Relaxed structures from a DFT study of C on B's site in Al7BN8 (Cm)

They can include metastable forms and reference structures, such as a clean host or a free molecule. Learned potentials proposed many of the starting structures, and made any amorphous part.

A periodic cell (Al42B5CN48, atomic moments summing to 0.6 μB), relaxed in DD-RSH-CAM:
96
Lattice="9.7657 0 0.0055 4.8829 -9.1373 0.0027 -0.0177 0 -10.5579" pbc="T T T"
Al -0.008 -0.012 -10.551
N 8.008 -9.125 -10.516
Al 9.894 -9.134 -10.527
Al 5.015 -6.096 -10.534
N 12.909 -6.091 -10.525
Al 4.857 -3.058 -10.539
Al 9.877 -3.059 -10.517
N 7.999 -3.043 -10.529
Al 7.398 -7.552 -9.714
N 10.457 -7.601 -9.684
N 5.507 -7.653 -9.636
Al 12.304 -7.597 -9.645
Al 2.475 -4.62 -9.627
N 5.5 -4.554 -9.628
N 10.354 -4.61 -9.621
Al 7.383 -4.548 -9.637
N 5.452 -1.553 -9.613
Al 7.35 -1.557 -9.639
Al 2.463 -1.465 -9.619
N 10.36 -1.508 -9.605
N 8.118 -7.156 -8.126
Al 9.862 -7.527 -7.925
Al 4.963 -4.586 -7.85
Al 5.039 -7.62 -7.844
N 12.861 -7.51 -7.783
N 3.052 -4.725 -7.785
Al 9.799 -4.591 -7.846
N 7.886 -4.299 -7.769
N 7.888 -1.613 -7.789
Al 9.788 -1.597 -7.842
Al 4.938 -1.489 -7.829
N 2.967 -1.419 -7.68
N 10.381 -9.085 -7.019
Al 12.236 -9.111 -6.98
N 5.558 -6.093 -6.976
N 10.656 -6.078 -6.994
B 12.243 -6.088 -6.969
Al 7.401 -5.972 -7.019
N 10.405 -3.083 -6.973
N 5.673 -3.025 -7.003
B 7.325 -3.015 -7.005
Al 2.468 -3.14 -6.936
N 0.884 -0.126 -6.94
C 2.326 -0.402 -6.779
N 12.755 -6.112 -5.372
N 7.842 -3.039 -5.388
N 2.924 -0.128 -5.437
Al 4.88 -6.108 -5.271
N 8.014 -6.103 -5.274
Al 9.895 -6.111 -5.265
Al 9.735 -3.074 -5.26
Al 4.862 -0.016 -5.307
N 7.989 -0.015 -5.251
N 3.117 -3.09 -5.224
Al 4.996 -3.063 -5.246
Al 0.085 -0.044 -5.206
N 10.354 -7.667 -4.363
Al 12.243 -7.663 -4.352
N 5.487 -7.621 -4.362
Al 7.357 -7.598 -4.405
Al 7.367 -4.611 -4.375
N 5.465 -1.503 -4.356
Al 7.35 -1.502 -4.356
Al 2.483 -4.574 -4.336
N 5.487 -4.607 -4.349
N 10.37 -4.568 -4.344
Al 2.464 -1.64 -4.301
N 10.358 -1.586 -4.321
Al 4.962 -7.638 -2.572
Al 9.832 -7.62 -2.579
N 7.921 -7.529 -2.567
Al 4.949 -4.563 -2.569
Al 9.833 -4.598 -2.568
Al 4.953 -1.546 -2.565
N 12.804 -7.758 -2.511
N 7.913 -4.691 -2.545
N 3.031 -4.448 -2.493
N 3.033 -1.683 -2.483
Al 9.823 -1.53 -2.546
N 7.909 -1.401 -2.513
N 5.706 -6.096 -1.747
B 7.34 -6.052 -1.741
N 10.428 -6.107 -1.719
Al 12.265 -6.109 -1.682
B 2.449 -3.059 -1.694
N 5.539 -3.055 -1.7
Al 7.378 -3.055 -1.695
N 10.589 -3.061 -1.711
N 0.665 -0.014 -1.71
Al 2.505 -0.008 -1.696
N 5.712 -0.016 -1.734
B 7.341 -0.016 -1.712
N 7.864 -6.054 -0.244
N 2.974 -3.046 -0.077
N 7.883 -0.022 -0.13
Al 9.762 -6.113 0.005

A periodic cell (Al42B5CN48, charge -1), relaxed in DD-RSH-CAM:
96
Lattice="9.7657 0 0.0055 4.8829 -9.1373 0.0027 -0.0177 0 -10.5579" pbc="T T T"
Al 9.718 -6.11 -10.545
N 12.867 -6.075 -10.529
N 7.984 -3.062 -10.533
Al 4.836 -3.028 -10.547
Al 7.302 -7.751 -9.654
N 5.421 -7.619 -9.685
Al 12.238 -7.574 -9.655
Al 7.354 -1.563 -9.658
N 10.305 -1.518 -9.683
Al 2.419 -1.386 -9.656
N 10.368 -7.601 -9.625
Al 2.461 -4.583 -9.644
Al 7.343 -4.554 -9.641
N 10.344 -4.605 -9.629
N 5.461 -4.533 -9.632
N 5.484 -1.536 -9.627
Al 4.9 -7.585 -7.911
Al 4.936 -4.578 -7.856
Al 9.819 -4.56 -7.853
Al 9.782 -1.554 -7.909
C 2.212 -0.002 -7.927
N 7.911 -7.756 -7.85
Al 9.83 -7.647 -7.843
N 12.768 -7.481 -7.801
N 3.017 -4.678 -7.794
N 7.899 -4.459 -7.791
N 7.886 -1.656 -7.805
Al 4.947 -1.489 -7.845
N 3.028 -1.377 -7.847
N 0.869 0 -7.171
N 5.53 -6.107 -7.013
Al 7.369 -6.134 -6.968
N 10.578 -6.089 -7.012
B 12.207 -6.079 -6.994
B 7.324 -3.058 -6.996
Al 2.486 -3.003 -6.969
N 5.694 -3.046 -7.015
N 10.413 -3.03 -7.011
Al 7.366 0.001 -6.963
N 5.516 0.001 -6.934
N 12.756 -6.085 -5.417
N 7.873 -3.052 -5.421
Al 4.885 -6.088 -5.288
Al 9.768 -3.05 -5.286
Al 5.022 -3.036 -5.251
Al 0.293 0 -5.302
N 8.113 0 -5.283
N 8.022 -6.097 -5.246
Al 9.905 -6.102 -5.248
N 3.14 -3.041 -5.248
Al 4.857 0 -5.174
N 3.092 0 -4.83
Al 12.312 -7.654 -4.377
N 5.508 -7.568 -4.364
N 5.503 -4.592 -4.364
Al 7.385 -4.598 -4.367
Al 2.503 -4.54 -4.37
N 10.386 -4.545 -4.361
N 10.391 -1.569 -4.361
Al 7.429 -1.484 -4.379
Al 7.4 -7.551 -4.261
N 10.448 -7.613 -4.338
Al 2.517 -1.587 -4.264
N 5.566 -1.524 -4.341
Al 4.967 -7.622 -2.586
Al 9.845 -7.592 -2.579
Al 4.961 -4.556 -2.58
Al 9.844 -4.582 -2.578
Al 4.962 -1.546 -2.582
Al 9.85 -1.516 -2.583
N 12.82 -7.747 -2.514
N 7.93 -4.673 -2.522
N 3.048 -4.464 -2.524
N 7.938 -1.39 -2.517
N 7.923 -7.399 -2.445
N 3.04 -1.738 -2.448
Al 2.528 0 -1.762
N 5.722 0 -1.752
N 5.706 -6.082 -1.739
B 7.352 -6.102 -1.68
N 10.428 -6.088 -1.698
Al 12.266 -6.094 -1.7
N 10.589 -3.055 -1.736
B 2.47 -3.035 -1.683
N 5.545 -3.048 -1.701
Al 7.383 -3.043 -1.704
N 0.682 0 -1.742
B 7.343 0 -1.736
N 7.841 -6.1 -0.1
N 2.959 -3.037 -0.102
N 3.181 0 -0.068
N 7.851 -0.001 -0.138
Al 4.997 -6.067 0.002
Al 9.88 -3.071 0.005
Al 5.028 0 0.002
Al 9.741 0 -0.03

A periodic cell (Al42B5CN48, atomic moments summing to 0.6 μB), relaxed in r2SCAN:
96
Lattice="9.7657 0 0.0055 4.8829 -9.1373 0.0027 -0.0177 0 -10.5579" pbc="T T T"
Al 4.864 -3.022 -10.554
Al 4.877 -9.125 -10.549
Al 4.995 -6.08 -10.519
Al 9.744 -6.075 -10.537
N 12.884 -6.092 -10.527
N 8.026 -3.048 -10.527
Al 9.897 -3.04 -10.532
N 3.124 -0.008 -10.521
Al 5.008 -0.002 -10.529
Al 2.511 -1.576 -9.715
N 5.572 -1.534 -9.683
Al 7.348 -7.667 -9.619
N 5.477 -7.631 -9.607
N 10.335 -7.581 -9.612
Al 12.23 -7.578 -9.639
Al 2.5 -4.586 -9.64
N 10.383 -4.58 -9.623
N 5.468 -4.526 -9.624
Al 7.356 -4.519 -9.622
Al 7.42 -1.541 -9.646
N 10.388 -1.483 -9.632
N 3.219 -1.953 -8.111
Al 4.974 -1.602 -7.925
Al 9.821 -7.646 -7.829
Al 4.904 -7.543 -7.846
N 12.772 -7.532 -7.792
N 3.006 -4.831 -7.777
Al 9.847 -4.554 -7.846
Al 4.917 -4.549 -7.848
N 7.937 -4.417 -7.785
N 7.978 -1.625 -7.789
Al 9.919 -1.517 -7.84
N 7.859 -7.721 -7.693
N 5.524 -6.058 -6.975
N 10.555 -6.112 -6.999
B 12.209 -6.123 -7.004
Al 2.512 -3.164 -7.017
N 5.762 -3.057 -6.996
B 7.353 -3.049 -6.973
N 10.435 -3.044 -6.968
N 5.495 -0.051 -7.019
Al 7.351 -0.028 -6.981
N 5.76 -9.02 -6.943
Al 7.355 -6.003 -6.942
C 7.203 -8.726 -6.774
N 7.812 -9.024 -5.433
N 12.723 -6.1 -5.381
N 7.868 -3.028 -5.371
Al 9.748 -9.123 -5.298
Al 4.852 -6.066 -5.262
N 3.129 -3.033 -5.275
Al 5.009 -3.029 -5.265
Al 9.759 -3.031 -5.262
Al 4.964 -9.096 -5.205
N 12.87 -9.126 -5.247
N 7.998 -6.053 -5.226
Al 9.877 -6.075 -5.244
N 10.352 -7.634 -4.355
Al 12.236 -7.637 -4.351
Al 2.487 -4.529 -4.378
Al 2.48 -1.535 -4.401
N 5.475 -1.473 -4.367
Al 7.364 -1.479 -4.35
N 10.375 -1.517 -4.364
N 5.482 -7.554 -4.33
Al 7.355 -7.508 -4.298
N 5.491 -4.573 -4.349
Al 7.37 -4.566 -4.332
N 10.373 -4.531 -4.347
Al 4.942 -7.607 -2.554
Al 9.838 -7.591 -2.565
Al 9.831 -4.572 -2.569
N 3.034 -4.452 -2.55
Al 4.951 -4.54 -2.573
N 3.043 -1.607 -2.568
Al 4.952 -1.517 -2.583
Al 9.848 -1.5 -2.574
N 12.795 -7.733 -2.512
N 7.921 -7.462 -2.48
N 7.915 -4.686 -2.491
N 7.928 -1.385 -2.513
N 5.545 -9.122 -1.709
Al 7.386 -9.131 -1.697
N 10.588 -9.12 -1.73
B 12.221 -9.123 -1.708
N 5.701 -6.074 -1.716
B 7.33 -6.08 -1.692
N 10.421 -6.08 -1.699
Al 12.262 -6.083 -1.695
B 2.456 -3.085 -1.743
N 5.544 -3.03 -1.719
Al 7.383 -3.028 -1.686
N 10.584 -3.039 -1.745
N 2.982 -3.08 -0.239
N 12.767 -9.115 -0.12
N 7.86 -6.09 -0.071
